Relaxed point defects in ZnSbInO5 (Cmc21)

Each is one defect in a periodic cell, named by the atoms that it adds and removes. Nearby atoms may have rearranged, and its site needn't be the most stable one. Unless it was free, the lattice is the bulk crystal's, which may come from another functional.

O in place of one In atom (In9O51Sb10Zn10, charge -1), loosely relaxed in r2SCAN:
80
Lattice="0 0 -10.2991 0 10.3911 0 9.824 5.1956 0" pbc="T T T"
O 3.898 3.342 -9.85
O 5.912 8.552 -9.845
Sb 5.865 3.713 -9.71
Sb 3.954 8.908 -9.703
Sb 7.918 8.884 -9.65
Sb 1.897 3.685 -9.635
O 7.844 13.64 -9.555
O 1.979 8.449 -9.53
Sb 0.001 8.919 -9.472
O 2.005 5.566 -9.12
O 5.852 5.554 -9.113
O 9.82 8.594 -9.119
O 3.968 10.753 -9.119
O 7.812 10.763 -9.122
O 9.787 5.258 -8.456
O 2.18 2.811 -7.85
O 4.033 8.025 -7.899
O 7.636 8.013 -7.856
O 5.791 13.219 -7.908
Zn 2.029 7.012 -7.809
Zn 5.871 7.025 -7.818
Zn 9.798 7.071 -7.755
Zn 3.946 12.214 -7.816
Zn 7.797 12.203 -7.809
O 9.82 12.953 -7.847
O 2.153 5.83 -6.294
O 5.789 5.885 -6.271
O 7.669 11.03 -6.285
O 4.055 11.077 -6.269
O 9.818 5.845 -6.192
In 9.822 14.199 -5.977
In 1.981 3.794 -5.892
In 5.884 3.858 -5.913
In 7.846 8.996 -5.887
In 3.944 9.051 -5.907
O 9.823 8.329 -5.816
O 1.996 8.342 -5.686
O 7.827 13.537 -5.678
O 3.967 3.183 -5.535
O 5.866 8.382 -5.532
O 0.002 7.061 -4.623
Sb 0.003 1.459 -4.463
O 1.977 1.875 -4.541
Sb 1.969 6.652 -4.52
Sb 5.902 6.684 -4.466
O 7.853 7.075 -4.515
Sb 7.859 11.849 -4.509
Sb 3.926 11.876 -4.466
O 3.923 7.121 -4.302
O 5.901 12.315 -4.277
O 1.931 4.821 -3.929
O 5.926 4.834 -3.931
O 0.007 9.979 -3.873
O 3.894 10.028 -3.924
O 7.902 10.016 -3.921
O 0.012 2.561 -2.907
O 3.833 2.41 -2.686
Zn 5.867 3.321 -2.667
O 1.876 7.565 -2.73
O 5.966 7.605 -2.688
Zn 0.014 8.51 -2.652
Zn 3.964 8.508 -2.664
O 7.964 12.774 -2.729
Zn 1.813 3.316 -2.607
Zn 8.026 8.498 -2.592
O 6.031 4.548 -1.178
O 3.781 9.736 -1.176
O 1.701 4.534 -1.111
O 8.131 9.752 -1.119
O 0.062 10.219 -0.886
In 1.948 6.564 -0.758
In 5.977 6.593 -0.761
In 3.851 11.78 -0.766
In 7.878 11.771 -0.758
O 0.007 7.561 -0.68
O 0.049 1.122 -0.588
O 5.89 12.419 -0.561
O 3.929 7.219 -0.545
O 7.957 7.227 -0.457
O 1.858 1.992 -0.417

O in place of one In atom (In9O51Sb10Zn10, charge -3), loosely relaxed in r2SCAN:
80
Lattice="0 0 -10.2991 0 10.3911 0 9.824 5.1956 0" pbc="T T T"
O 7.839 13.81 -9.962
O 5.882 8.61 -9.779
Sb 0.022 8.903 -9.758
Sb 7.856 8.942 -9.708
Sb 1.951 3.702 -9.553
Sb 5.883 3.754 -9.629
Sb 3.937 8.894 -9.581
O 1.984 8.377 -9.373
O 9.79 8.684 -9.289
O 3.968 3.334 -9.216
O 6.033 5.599 -9.066
O 7.66 10.787 -9.103
O 2.005 5.542 -8.983
O 3.893 10.738 -9.022
O 0.096 10.336 -8.494
Zn 9.743 7.021 -8.057
O 9.616 13.005 -7.997
O 7.729 8.075 -7.862
O 6.179 13.274 -7.853
O 1.878 2.741 -7.752
Zn 5.973 7.042 -7.751
O 4.167 7.998 -7.822
Zn 7.834 12.129 -7.752
Zn 3.783 12.248 -7.756
Zn 1.664 6.979 -7.745
In 9.745 14.445 -6.362
O 9.344 6.106 -6.312
O 4.126 10.975 -6.331
O 1.546 5.761 -6.237
O 6.124 5.836 -6.232
O 8.001 11.027 -6.195
In 5.962 3.789 -5.879
O 1.825 8.288 -5.871
In 3.901 8.937 -5.93
O 3.957 3.114 -5.766
In 1.911 3.751 -5.843
In 7.86 9.003 -5.821
O 7.954 13.534 -5.561
O 5.929 8.344 -5.519
O 9.765 8.44 -5.279
O 3.878 6.989 -4.857
O 1.967 1.748 -4.799
Sb 3.925 11.827 -4.574
Sb 9.792 6.587 -4.496
Sb 1.926 6.658 -4.532
Sb 5.867 6.651 -4.452
O 5.883 12.304 -4.465
Sb 7.89 11.876 -4.411
O 0.106 9.86 -4.24
O 7.828 7.084 -4.055
O 2.25 4.832 -3.956
O 0.016 6.954 -4.026
O 3.835 9.978 -3.984
O 5.802 4.784 -3.925
O 7.676 10.046 -3.842
O 3.836 2.329 -2.771
O 2.173 7.549 -2.756
O 5.542 7.482 -2.707
Zn 0.076 8.657 -2.701
O 7.731 12.867 -2.674
O 0.291 1.594 -2.585
Zn 5.825 3.34 -2.59
Zn 2.161 3.489 -2.553
Zn 3.894 8.591 -2.609
O 0.258 3.074 -2.507
Zn 8.1 8.545 -2.531
O 5.616 4.584 -1.102
O 0.299 9.705 -1.138
O 3.79 9.727 -1.08
O 7.988 9.867 -1.14
O 2.262 4.58 -1.005
In 2.014 6.579 -0.689
In 5.948 6.624 -0.732
In 3.796 11.745 -0.681
In 7.807 11.855 -0.739
O 7.874 7.356 -0.587
O 0.037 7.131 -0.466
O 5.76 12.466 -0.501
O 3.945 7.213 -0.352
O 1.958 2.07 -0.258

O in place of one In atom (In9O51Sb10Zn10, charge -2, atomic moments summing to 0.8 μB), loosely relaxed in r2SCAN:
80
Lattice="0 0 -10.2991 0 10.3911 0 9.824 5.1956 0" pbc="T T T"
O 3.945 3.431 -9.806
O 5.879 8.627 -9.814
Sb 5.875 3.77 -9.687
Sb 3.949 8.971 -9.679
Sb 1.917 3.731 -9.636
Sb 7.912 8.925 -9.635
O 1.992 8.494 -9.474
O 7.819 13.64 -9.513
Sb 9.812 14.106 -9.478
O 0.003 3.509 -9.074
O 2.119 5.593 -9.074
O 5.876 5.609 -9.086
O 3.941 10.811 -9.08
O 7.694 10.78 -9.07
O 9.654 5.431 -8.835
O 4.037 8.063 -7.875
O 5.797 13.258 -7.877
Zn 0.026 1.87 -7.837
O 2.198 2.831 -7.844
Zn 2.051 7.028 -7.765
Zn 5.87 7.054 -7.773
O 7.626 8.026 -7.847
Zn 7.768 12.214 -7.765
Zn 3.961 12.257 -7.766
O 9.818 13.045 -7.783
O 0.093 0.589 -6.332
O 2.189 5.821 -6.26
O 7.642 11.014 -6.254
O 5.663 5.886 -6.245
O 4.15 11.083 -6.24
O 0.005 3.1 -5.888
In 1.993 3.781 -5.879
In 5.893 3.871 -5.89
In 0 8.956 -5.918
In 7.839 8.971 -5.883
In 3.939 9.065 -5.884
O 2.023 8.309 -5.638
O 7.805 13.507 -5.632
O 3.991 3.175 -5.513
O 5.842 8.374 -5.505
O 0.004 6.998 -4.685
O 7.854 6.974 -4.701
Sb 0.009 1.446 -4.588
O 1.984 1.819 -4.639
Sb 1.982 6.615 -4.473
Sb 7.85 11.808 -4.468
Sb 5.903 6.675 -4.446
Sb 3.93 11.875 -4.439
O 3.928 7.092 -4.161
O 5.904 12.281 -4.156
O 9.811 15.171 -3.984
O 1.929 4.774 -3.908
O 5.954 4.821 -3.907
O 3.868 10.02 -3.902
O 7.902 9.962 -3.907
O 9.818 7.78 -3.04
O 3.777 2.432 -2.691
O 1.788 7.542 -2.713
O 6.062 7.619 -2.698
Zn 0.007 8.498 -2.736
O 8.052 12.734 -2.709
Zn 5.799 3.331 -2.602
Zn 4.019 8.531 -2.603
Zn 1.751 3.293 -2.491
Zn 8.072 8.485 -2.475
O 0.006 0.61 -1.294
O 6.047 4.611 -1.159
O 3.778 9.808 -1.154
O 1.67 4.623 -1.092
O 0.048 9.667 -1.121
O 8.182 9.825 -1.086
In 1.957 6.61 -0.711
In 6.009 6.657 -0.719
In 7.862 11.804 -0.708
In 3.81 11.855 -0.719
O 3.938 7.3 -0.603
O 5.874 12.489 -0.614
O 1.883 2.145 -0.457
O 7.934 7.353 -0.478
O 0.004 7.316 -0.376

Zn in place of one O atom (In10O49Sb10Zn11, charge +2), loosely relaxed in r2SCAN:
80
Lattice="0 0 -10.2991 0 10.3911 0 9.824 5.1956 0" pbc="T T T"
O 5.893 8.59 -9.969
O 3.871 3.288 -9.903
Sb 5.866 3.717 -9.726
Sb 3.931 8.845 -9.686
Sb 1.911 3.674 -9.565
Sb 7.835 8.953 -9.618
Sb 0.018 8.968 -9.542
O 7.818 13.671 -9.499
O 2.041 8.297 -9.441
O 5.791 5.569 -9.152
O 2.119 5.51 -9.078
O 9.78 8.645 -9.061
O 7.649 10.783 -9.083
O 3.576 10.706 -8.962
Zn 1.655 11.08 -8.526
O 4.172 8.091 -7.876
O 5.772 13.293 -7.896
O 2.227 2.669 -7.844
Zn 5.805 6.947 -7.806
Zn 1.898 6.979 -7.79
O 7.538 8.051 -7.829
Zn 7.848 12.25 -7.804
O 9.786 13.013 -7.793
Zn 4.181 12.194 -7.726
Zn 9.403 7.322 -7.643
O 0.234 0.587 -6.661
O 2.248 5.826 -6.291
O 7.526 11.093 -6.276
O 5.586 5.925 -6.225
O 4.143 11.062 -6.202
In 9.823 14.117 -5.962
In 2.034 3.796 -5.931
In 5.861 3.915 -5.905
O 9.797 8.347 -5.902
In 3.965 9.039 -5.869
In 7.75 9.071 -5.877
O 2.039 8.321 -5.672
O 7.777 13.582 -5.617
O 3.994 3.165 -5.461
O 5.848 8.43 -5.333
O 7.895 6.934 -4.923
Sb 0.011 1.46 -4.739
O 1.931 1.89 -4.691
O 9.822 12.24 -4.748
Sb 1.977 6.657 -4.52
Sb 7.847 11.893 -4.509
Sb 5.913 6.672 -4.429
Sb 3.917 11.858 -4.408
O 3.932 7.088 -4.068
O 0.016 10.031 -4.11
O 1.806 4.817 -3.989
O 8.044 10.048 -3.974
O 5.883 12.247 -4.047
O 5.995 4.823 -3.928
O 3.749 10.019 -3.88
O 9.763 7.605 -2.939
Zn 6.122 3.347 -2.659
Zn 1.895 3.427 -2.717
O 1.739 7.54 -2.716
O 6.349 7.477 -2.678
Zn 7.895 8.687 -2.667
O 8.059 12.773 -2.713
Zn 9.818 13.801 -2.674
O 3.57 2.339 -2.65
Zn 3.624 8.551 -2.591
O 6.053 4.549 -1.182
O 1.619 4.389 -1.069
In 9.738 6.585 -1.126
O 8.191 9.715 -1.084
O 3.737 9.792 -1.087
O 9.823 14.97 -1.139
In 5.956 6.594 -0.783
In 3.842 11.816 -0.762
In 1.914 6.48 -0.736
O 3.905 7.246 -0.701
In 7.9 11.776 -0.721
O 5.886 12.4 -0.559
O 0.01 7.288 -0.343
O 8.006 7.146 -0.181
O 1.686 1.808 -0.079

Zn in place of one O atom (In10O49Sb10Zn11, charge +4), loosely relaxed in r2SCAN:
80
Lattice="0 0 -10.2991 0 10.3911 0 9.824 5.1956 0" pbc="T T T"
O 7.843 13.773 -10.066
O 5.838 8.582 -9.901
Sb 5.87 3.745 -9.794
Sb 3.867 8.899 -9.675
Sb 9.794 13.789 -9.729
Sb 7.802 8.95 -9.628
O 3.916 3.161 -9.536
Sb 1.927 3.628 -9.533
O 2.104 5.511 -9.166
O 1.883 8.541 -9.173
O 9.762 8.603 -9.225
O 5.898 5.566 -9.15
O 7.648 10.815 -9.143
O 3.663 10.72 -8.907
O 6.06 13.302 -7.952
O 4.108 8.007 -7.899
O 9.39 13.331 -7.905
Zn 2.418 6.885 -7.848
Zn 5.914 6.97 -7.819
O 7.612 8.079 -7.82
Zn 4.483 12.205 -7.799
Zn 7.771 12.167 -7.77
O 2.002 2.73 -7.747
Zn 9.585 7.45 -7.628
Zn 2.162 11.082 -7.561
O 0.368 0.599 -6.662
O 2.128 5.833 -6.309
O 5.535 5.945 -6.252
O 3.811 11.042 -6.327
O 7.488 11.073 -6.242
In 9.804 14.133 -5.969
In 2.055 3.831 -5.878
In 5.918 3.953 -5.92
O 9.804 8.343 -5.799
In 3.977 8.986 -5.833
In 7.784 9.066 -5.843
O 2.009 8.343 -5.736
O 4.039 3.099 -5.636
O 7.797 13.588 -5.57
O 5.877 8.426 -5.38
O 7.886 6.892 -4.905
Sb 9.818 6.662 -4.661
O 9.811 12.263 -4.73
O 1.93 1.956 -4.572
Sb 1.947 6.692 -4.548
Sb 7.837 11.9 -4.487
Sb 5.884 6.674 -4.443
Sb 3.919 11.877 -4.448
O 3.903 7.171 -4.155
O 0.05 10.028 -4.083
O 5.869 12.241 -4.137
O 5.958 4.826 -3.946
O 1.923 4.865 -3.94
O 3.815 10.043 -3.929
O 8.057 10.061 -3.935
O 9.728 7.553 -2.862
Zn 1.898 3.34 -2.776
O 3.7 2.382 -2.685
Zn 5.862 3.344 -2.671
O 6.244 7.503 -2.689
O 1.75 7.577 -2.736
Zn 7.861 8.635 -2.679
O 8.011 12.82 -2.717
Zn 9.793 13.812 -2.671
Zn 3.601 8.61 -2.61
O 5.592 4.59 -1.221
O 1.789 4.258 -1.099
O 8.107 9.675 -1.111
O 3.674 9.808 -1.085
In 9.764 6.639 -0.966
O 0.198 9.776 -0.953
In 1.98 6.293 -0.941
In 7.782 11.71 -0.86
In 5.882 6.619 -0.783
In 3.782 11.83 -0.744
O 3.797 7.281 -0.593
O 5.807 12.421 -0.603
O 0.054 7.022 -0.5
O 7.933 7.133 -0.218
O 1.765 1.824 -0.1

Zn in place of one O atom (In10O49Sb10Zn11, charge +3, atomic moments summing to 0.7 μB), loosely relaxed in r2SCAN:
80
Lattice="0 0 -10.2991 0 10.3911 0 9.824 5.1956 0" pbc="T T T"
O 7.799 13.773 -9.974
O 5.85 8.589 -9.939
Sb 5.856 3.744 -9.782
Sb 3.89 8.884 -9.668
O 3.911 3.164 -9.557
Sb 7.804 8.959 -9.642
Sb 9.788 14.037 -9.638
Sb 1.921 3.647 -9.547
O 5.891 5.572 -9.15
O 1.97 8.472 -9.222
O 9.757 8.62 -9.207
O 2.101 5.508 -9.109
O 7.608 10.803 -9.119
O 3.67 10.729 -8.917
O 4.144 8.021 -7.876
O 9.533 13.134 -7.853
O 6.052 13.29 -7.933
O 2.007 2.717 -7.773
Zn 2.259 6.972 -7.827
Zn 5.884 6.953 -7.808
O 7.594 8.063 -7.839
Zn 4.519 12.158 -7.783
Zn 7.829 12.161 -7.764
Zn 9.555 7.396 -7.67
Zn 2.154 11.075 -7.591
O 0.365 0.582 -6.679
O 2.213 5.837 -6.305
O 3.799 11.025 -6.323
O 5.548 5.927 -6.236
O 7.435 11.066 -6.24
In 9.8 14.101 -5.987
In 2.048 3.825 -5.913
In 5.911 3.933 -5.905
In 7.78 9.056 -5.87
O 9.795 8.328 -5.845
In 3.986 8.971 -5.829
O 2.019 8.331 -5.723
O 4.034 3.087 -5.63
O 7.787 13.578 -5.553
O 5.884 8.413 -5.36
O 7.89 6.861 -4.942
O 9.81 12.213 -4.778
Sb 9.82 6.653 -4.687
O 1.924 1.945 -4.606
Sb 1.953 6.674 -4.541
Sb 7.832 11.884 -4.485
Sb 5.899 6.658 -4.431
Sb 3.899 11.871 -4.443
O 3.915 7.157 -4.125
O 0.052 10.014 -4.125
O 5.856 12.226 -4.11
O 1.89 4.832 -3.979
O 8.063 10.038 -3.963
O 5.952 4.807 -3.93
O 3.81 10.034 -3.919
O 9.729 7.573 -2.897
O 3.663 2.384 -2.683
Zn 1.882 3.38 -2.741
O 6.31 7.475 -2.689
O 1.73 7.557 -2.742
Zn 7.878 8.663 -2.664
O 8.035 12.791 -2.721
Zn 9.787 13.813 -2.677
Zn 5.85 3.32 -2.643
Zn 3.558 8.598 -2.597
O 5.605 4.592 -1.215
O 1.757 4.345 -1.089
O 8.138 9.725 -1.107
O 0.18 9.799 -1.116
O 3.677 9.805 -1.079
In 9.759 6.622 -1.016
In 1.916 6.394 -0.821
In 5.889 6.615 -0.788
In 7.846 11.778 -0.788
In 3.789 11.826 -0.743
O 3.816 7.279 -0.622
O 5.814 12.426 -0.632
O 0.043 7.202 -0.401
O 1.76 1.869 -0.156
O 7.945 7.159 -0.245

Zn in place of one Sb atom (In10O50Sb9Zn11, charge -3), loosely relaxed in r2SCAN:
80
Lattice="0 0 -10.2991 0 10.3911 0 9.824 5.1956 0" pbc="T T T"
O 3.973 3.417 -9.952
O 5.857 8.605 -9.942
Sb 5.908 3.731 -9.682
Sb 3.922 8.926 -9.677
Sb 1.987 3.683 -9.636
Sb 7.846 8.877 -9.638
Sb 0.002 8.9 -9.53
O 0.004 3.233 -9.428
O 1.981 8.467 -9.409
O 7.848 13.657 -9.419
O 1.996 5.55 -9.1
O 5.769 5.579 -9.11
O 7.833 10.742 -9.098
O 4.057 10.775 -9.107
O 9.802 5.545 -8.978
O 2.296 2.835 -7.893
O 7.544 8.018 -7.895
O 4.089 8.076 -7.882
O 5.74 13.27 -7.888
Zn 1.938 7.015 -7.759
Zn 5.827 7.02 -7.787
O 0.004 7.925 -7.786
Zn 4.006 12.216 -7.781
Zn 7.885 12.207 -7.755
Zn 9.819 7.103 -7.661
O 0.001 3.556 -6.494
O 2.339 5.824 -6.292
O 7.484 11.008 -6.291
O 0.057 0.716 -6.216
O 5.864 5.915 -6.227
O 3.974 11.113 -6.222
In 1.927 3.764 -5.89
In 5.891 3.886 -5.866
In 7.898 8.956 -5.889
In 3.935 9.085 -5.863
In 9.821 14.311 -5.865
O 2.016 8.332 -5.701
O 7.805 13.512 -5.732
O 3.976 3.242 -5.512
O 5.847 8.435 -5.512
O 0 6.939 -4.863
Sb 1.956 6.654 -4.553
Sb 7.869 11.846 -4.555
O 1.97 2.046 -4.419
Sb 5.948 6.75 -4.428
O 7.86 7.234 -4.436
Sb 3.88 11.948 -4.425
Zn 0.003 1.242 -4.282
O 3.918 7.133 -4.236
O 5.909 12.33 -4.243
O 1.803 4.831 -3.953
O 8.021 10.021 -3.952
O 5.939 4.885 -3.882
O 3.882 10.084 -3.877
O 9.765 14.955 -3.909
Zn 1.754 3.293 -2.716
O 1.785 7.478 -2.722
Zn 8.072 8.478 -2.718
O 8.036 12.666 -2.721
O 3.922 2.446 -2.628
Zn 5.911 3.33 -2.645
O 5.914 7.639 -2.63
Zn 0.001 8.51 -2.565
Zn 3.925 8.529 -2.644
O 0.002 2.331 -2.529
O 6.176 4.549 -1.152
O 1.807 4.462 -1.144
O 3.663 9.746 -1.148
O 8.019 9.655 -1.146
O 0.031 9.672 -1.021
In 1.925 6.494 -0.773
In 5.89 6.589 -0.765
In 7.904 11.688 -0.77
In 3.936 11.789 -0.763
In 0.003 1.332 -0.678
O 3.864 7.229 -0.544
O 5.964 12.421 -0.541
O 1.967 1.947 -0.318
O 7.86 7.143 -0.325
O 0.003 7.19 -0.329

Zn in place of one Sb atom (In10O50Sb9Zn11, charge -2, atomic moments summing to 0.9 μB), loosely relaxed in r2SCAN:
80
Lattice="0 0 -10.2991 0 10.3911 0 9.824 5.1956 0" pbc="T T T"
O 3.971 3.407 -9.948
O 5.859 8.597 -9.937
Sb 5.907 3.735 -9.689
Sb 3.923 8.93 -9.686
Sb 1.991 3.687 -9.637
Sb 7.839 8.882 -9.634
Sb 0.002 8.897 -9.514
O 0.003 3.226 -9.388
O 1.976 8.484 -9.411
O 7.853 13.678 -9.413
O 1.996 5.554 -9.105
O 5.765 5.579 -9.116
O 7.832 10.749 -9.102
O 4.06 10.776 -9.115
O 9.819 5.555 -8.913
O 2.284 2.827 -7.891
O 7.551 8.015 -7.889
O 4.077 8.07 -7.888
O 5.746 13.264 -7.894
Zn 1.985 7.021 -7.77
Zn 5.822 7.019 -7.8
O 0.003 7.916 -7.784
Zn 4.006 12.212 -7.796
Zn 7.832 12.217 -7.763
Zn 9.822 7.091 -7.668
O 0.002 3.415 -6.424
O 2.318 5.826 -6.291
O 7.506 11.01 -6.288
O 0.038 0.66 -6.189
O 5.866 5.918 -6.235
O 3.966 11.115 -6.231
In 1.946 3.771 -5.898
In 5.884 3.89 -5.874
In 7.883 8.962 -5.895
In 3.942 9.087 -5.869
In 9.82 14.211 -5.866
O 2.024 8.333 -5.691
O 7.796 13.512 -5.722
O 3.978 3.238 -5.502
O 5.847 8.433 -5.503
O 0.001 6.958 -4.844
Sb 1.968 6.655 -4.542
O 7.881 7.228 -4.459
Sb 7.861 11.847 -4.542
O 1.95 2.036 -4.449
Sb 5.958 6.742 -4.435
Sb 3.871 11.939 -4.43
Zn 0.004 1.28 -4.294
O 3.925 7.123 -4.22
O 5.906 12.321 -4.221
O 1.797 4.829 -3.958
O 8.03 10.021 -3.955
O 5.952 4.881 -3.892
O 3.87 10.079 -3.885
O 9.763 14.995 -3.93
Zn 1.769 3.293 -2.723
O 1.767 7.503 -2.725
Zn 8.056 8.484 -2.719
O 8.067 12.697 -2.727
O 0.001 2.315 -2.556
O 3.889 2.446 -2.638
Zn 5.884 3.338 -2.648
O 5.947 7.636 -2.639
Zn 3.955 8.531 -2.646
Zn 0.01 8.543 -2.545
O 6.163 4.554 -1.159
O 3.675 9.749 -1.157
O 1.782 4.457 -1.145
O 8.043 9.654 -1.142
O 0.015 9.717 -0.993
In 1.923 6.492 -0.782
In 5.892 6.592 -0.767
In 7.909 11.689 -0.779
In 3.937 11.789 -0.769
In 0.002 1.373 -0.67
O 3.861 7.234 -0.555
O 5.969 12.429 -0.555
O 0.004 7.224 -0.355
O 1.963 1.949 -0.315
O 7.865 7.145 -0.315

Zn in place of one In atom (In9O50Sb10Zn11, charge -1), loosely relaxed in r2SCAN:
80
Lattice="0 0 -10.2991 0 10.3911 0 9.824 5.1956 0" pbc="T T T"
O 3.905 3.375 -9.899
O 5.921 8.571 -9.906
Sb 5.869 3.743 -9.707
Sb 3.957 8.938 -9.704
Sb 1.919 3.727 -9.619
Sb 0.001 8.939 -9.601
Sb 7.907 8.92 -9.622
O 2.004 8.458 -9.484
O 7.82 13.652 -9.494
O 0 3.494 -9.066
O 2.133 5.577 -9.087
O 5.843 5.589 -9.114
O 3.983 10.785 -9.114
O 7.69 10.771 -9.09
O 9.821 5.552 -9.02
O 4.09 8.072 -7.9
O 5.743 13.266 -7.9
Zn 0.001 1.863 -7.792
O 2.205 2.818 -7.848
Zn 1.982 7.043 -7.803
Zn 5.859 7.015 -7.788
O 7.62 8.015 -7.849
Zn 3.97 12.208 -7.786
Zn 7.839 12.234 -7.806
O 9.82 13.141 -7.832
O 2.222 5.842 -6.288
O 9.816 5.794 -6.332
O 7.605 11.039 -6.285
O 5.717 5.895 -6.235
O 4.117 11.086 -6.235
In 2.001 3.798 -5.908
In 5.871 3.869 -5.904
In -0.001 8.957 -5.915
In 7.826 8.995 -5.908
In 3.956 9.06 -5.902
O 0.001 3.115 -5.79
O 2.029 8.33 -5.654
O 7.794 13.527 -5.644
O 3.977 3.186 -5.473
O 5.852 8.384 -5.468
O 0.002 6.98 -4.775
Sb 0.001 1.431 -4.557
O 1.957 1.847 -4.607
O 7.871 7.048 -4.589
Sb 1.964 6.641 -4.502
Sb 7.863 11.835 -4.499
Sb 5.903 6.678 -4.428
Sb 3.924 11.872 -4.431
O 3.922 7.083 -4.156
O 5.904 12.272 -4.148
O 0.004 9.966 -3.985
O 1.869 4.791 -3.947
O 5.964 4.82 -3.908
O 3.856 10.015 -3.908
O 7.962 9.985 -3.946
O 0.009 2.327 -2.791
O 3.739 2.408 -2.673
O 1.765 7.539 -2.723
O 6.08 7.606 -2.67
O 8.065 12.734 -2.722
Zn 1.812 3.331 -2.611
Zn 5.918 3.313 -2.614
Zn 3.904 8.512 -2.613
Zn 8.019 8.518 -2.613
Zn 0.001 8.607 -2.601
O 6.084 4.584 -1.168
O 3.736 9.781 -1.165
O 1.681 4.539 -1.105
O 8.15 9.733 -1.108
O 0.006 9.752 -1.077
Zn 0 1.261 -0.708
In 1.949 6.558 -0.739
In 6.016 6.623 -0.745
In 3.808 11.819 -0.745
In 7.877 11.754 -0.741
O 3.935 7.269 -0.628
O 5.889 12.464 -0.631
O 1.781 2.041 -0.38
O 8.045 7.236 -0.387
O 0.002 7.22 -0.333

Sb in place of one O atom (In10O49Sb11Zn10, charge +1), loosely relaxed in r2SCAN:
80
Lattice="0 0 -10.2991 0 10.3911 0 9.824 5.1956 0" pbc="T T T"
Sb 1.846 3.605 -9.795
Sb 7.995 8.799 -9.745
Sb 4.022 8.934 -9.653
O 3.825 3.226 -9.62
Sb 5.808 3.737 -9.65
O 6.007 8.438 -9.609
Sb -0.001 8.853 -9.602
O 1.998 8.525 -9.45
O 7.828 13.742 -9.419
O 0.023 0.347 -9.122
O 5.816 5.574 -9.099
O 3.98 10.772 -9.109
O 1.744 5.761 -9.025
O 8.056 10.991 -9.014
Sb 9.814 10.819 -7.925
Zn 6.055 7.031 -7.819
Zn 2.43 7.161 -7.753
O 0.012 7.723 -7.822
O 4.13 8.088 -7.825
Zn 3.746 12.232 -7.828
O 5.68 13.284 -7.823
Zn 0.011 1.769 -7.732
O 1.888 2.654 -7.693
O 7.92 7.819 -7.692
Zn 7.387 12.376 -7.735
O 1.907 5.829 -6.352
O 7.92 11.015 -6.355
O 5.798 5.896 -6.272
O 3.981 11.094 -6.279
O 0.012 0.576 -6.239
In 1.966 3.74 -5.857
In 5.852 3.878 -5.861
In 7.85 8.923 -5.858
In 3.965 9.077 -5.863
In 0.001 8.966 -5.845
O 7.825 13.498 -5.754
O 2 8.305 -5.736
O 3.932 3.211 -5.477
O 9.822 8.314 -5.544
O 5.88 8.403 -5.479
Sb 1.971 6.646 -4.514
Sb 9.822 6.642 -4.468
Sb 5.88 6.673 -4.471
Sb 7.848 11.836 -4.523
Sb 3.941 11.873 -4.477
O 5.923 12.26 -4.492
O 9.819 12.311 -4.505
O 1.978 1.882 -4.354
O 3.9 7.073 -4.44
O 7.841 7.066 -4.39
O 1.906 4.816 -3.956
O 7.9 10.009 -3.958
O 5.963 4.828 -3.921
O 3.869 10.029 -3.923
O 9.817 15.195 -3.883
O 4.051 2.374 -2.703
Zn 5.876 3.338 -2.677
O 1.93 7.595 -2.741
O 5.813 7.572 -2.694
O 9.802 7.604 -2.732
Zn 3.956 8.534 -2.683
O 7.871 12.778 -2.746
Zn 9.81 13.661 -2.695
Zn 1.984 3.314 -2.634
Zn 7.852 8.512 -2.63
O 2.21 4.62 -1.192
O 3.976 9.69 -1.15
O 7.686 9.795 -1.171
O 5.891 4.498 -1.143
O 9.806 14.755 -1.126
In 0.007 1.183 -0.94
O 1.944 1.946 -0.835
In 5.89 6.541 -0.778
In 1.986 6.611 -0.787
In 3.95 11.732 -0.793
In 7.839 11.794 -0.785
O 7.902 7.143 -0.739
O 3.93 7.207 -0.359
O 9.82 12.347 -0.371
O 5.905 12.402 -0.361

Sb in place of one O atom (In10O49Sb11Zn10, charge +3), loosely relaxed in r2SCAN:
80
Lattice="0 0 -10.2991 0 10.3911 0 9.824 5.1956 0" pbc="T T T"
O 0.012 6.854 -10.17
O 3.938 3.402 -9.954
O 5.888 8.603 -9.921
Sb 2.03 3.713 -9.739
Sb 5.894 3.784 -9.709
Sb 7.796 8.928 -9.718
Sb 3.922 8.977 -9.718
O 2.036 8.464 -9.507
O 7.759 13.611 -9.375
O 0.029 0.735 -9.164
O 0.011 3.978 -9.226
Sb 0.027 9.153 -9.168
O 5.712 5.636 -9.118
O 4.048 10.828 -9.133
O 2.091 5.564 -8.976
O 7.787 10.773 -8.971
Sb 0.035 5.892 -8.392
O 2.074 2.857 -7.935
O 5.541 2.937 -7.878
O 7.766 8.048 -7.925
O 4.246 8.104 -7.894
Zn 6.086 7.014 -7.782
Zn 3.769 12.205 -7.793
Zn 0.025 1.951 -7.687
Zn 3.208 6.537 -7.708
Zn 6.888 11.997 -7.742
O 0.05 0.549 -6.315
O 2.276 5.805 -6.259
O 5.572 5.93 -6.272
O 7.543 11.016 -6.276
O 4.125 11.132 -6.253
In 5.873 3.918 -5.852
O 9.822 8.291 -5.883
In 7.804 8.993 -5.858
In 3.92 9.118 -5.872
In 2 3.789 -5.832
In 0.001 8.959 -5.785
O 7.8 13.538 -5.679
O 2.015 8.343 -5.617
O 3.967 3.215 -5.47
O 5.825 8.405 -5.498
O 9.815 12.158 -4.877
O 7.854 7.054 -4.68
Sb 9.809 6.649 -4.572
O 1.938 1.907 -4.538
Sb 1.951 6.669 -4.482
Sb 5.862 6.719 -4.453
Sb 7.859 11.864 -4.499
Sb 3.943 11.914 -4.435
O 5.924 12.336 -4.157
O 3.895 7.118 -4.11
O 7.997 10.014 -3.963
O 1.788 4.825 -3.943
O 5.973 4.882 -3.912
O 3.87 10.075 -3.907
O 9.797 15.244 -3.858
O 9.769 7.56 -2.784
O 3.804 2.486 -2.683
O 1.646 7.548 -2.716
O 6.064 7.67 -2.699
O 8.143 12.741 -2.723
Zn 1.884 3.416 -2.607
Zn 5.787 3.395 -2.625
Zn 4.076 8.589 -2.636
Zn 7.933 8.635 -2.603
Zn 9.81 13.822 -2.577
O 6.179 4.609 -1.165
O 3.706 9.799 -1.187
O 1.807 4.674 -1.104
O 8.011 9.871 -1.096
In 9.809 6.36 -0.957
In 5.934 6.626 -0.801
In 1.95 6.734 -0.78
In 3.903 11.813 -0.807
In 7.891 11.93 -0.763
O 9.762 14.674 -0.839
O 1.831 2.11 -0.566
O 3.939 7.288 -0.607
O 5.902 12.488 -0.596
O 7.985 7.304 -0.505
